Crystal record: Fr4ClBr3 (Pm-3m)

The starting structure is a guess, made by putting other elements into another crystal's structure, with its cell estimated from like compounds, by learned potentials and a fit to DFT's volumes.

r2SCAN: meta-GGA DFT (our DFT code), gave the structure
HSE06: hybrid DFT (VASP), relaxed for itself
PBEsol: plane-wave DFT (our DFT code), relaxed for itself

Computing times, on virtual CPUs of a shared AMD EPYC server
Method | k-points | One run
r2SCAN (our DFT code) | 4×4×4 | 35 s on 1 CPU
PBEsol (our DFT code) | 4×4×4 | 29 s on 1 CPU
r2SCAN+SOC (our DFT code) | 4×4×4 | 44 s on 2 CPUs
DD-r2SCANH (our DFT code) | 2×2×2 | 95 s on 1 CPU
HSE06 (VASP) | 3×3×3 | not given
One run is the wall time to compute the 8-atom cell from scratch, at fixed geometry with those k-points, plus any analysis of its bands, orbitals and charges, which differs between methods. One run of DD-r2SCANH (our DFT code) leaves out the run for its permittivity. Semilocal runs correct the energies, forces and stresses of HSE06 (VASP) for a coarse k-mesh, and a single run's time leaves them out.

The formation energy's elemental references include the Br2 molecule. The HSE06 k-mesh is coarse, which can put its gap about 0.05 eV off.

The crystal is cubic, Pm-3m (No. 221), with a = 7.402 Å. Its sites are Cl 1b (1/2, 1/2, 1/2); Br 3d (0, 0, 1/2); Fr 1a (0, 0, 0), 3c (0, 1/2, 1/2).

Band gap (eV): r2SCAN gives 4.47, HSE06 gives 5.04, PBEsol gives 3.85
Formation energy (eV/atom): r2SCAN gives −2.066, HSE06 gives −1.905, PBEsol gives −1.834
Volume per atom (Å³): r2SCAN gives 50.70, HSE06 gives 51.11, PBEsol gives 48.07
Bulk modulus (GPa): HSE06 gives 11, PBEsol gives 13
Harmonic-mean electron mass (m_e): r2SCAN gives 0.351, HSE06 gives 0.349, PBEsol gives 0.327

In r2SCAN the gap is direct; the valence edge is mainly Br p; the conduction edge is mainly Fr s. The hybrid DD-r2SCANH in our DFT code disagrees on the band gap, giving 6.95 eV.

At 0 K, r2SCAN finds a vibration that is very soft or unstable, though optB88-vdW in the program VASP finds no imaginary vibration at the zone centre.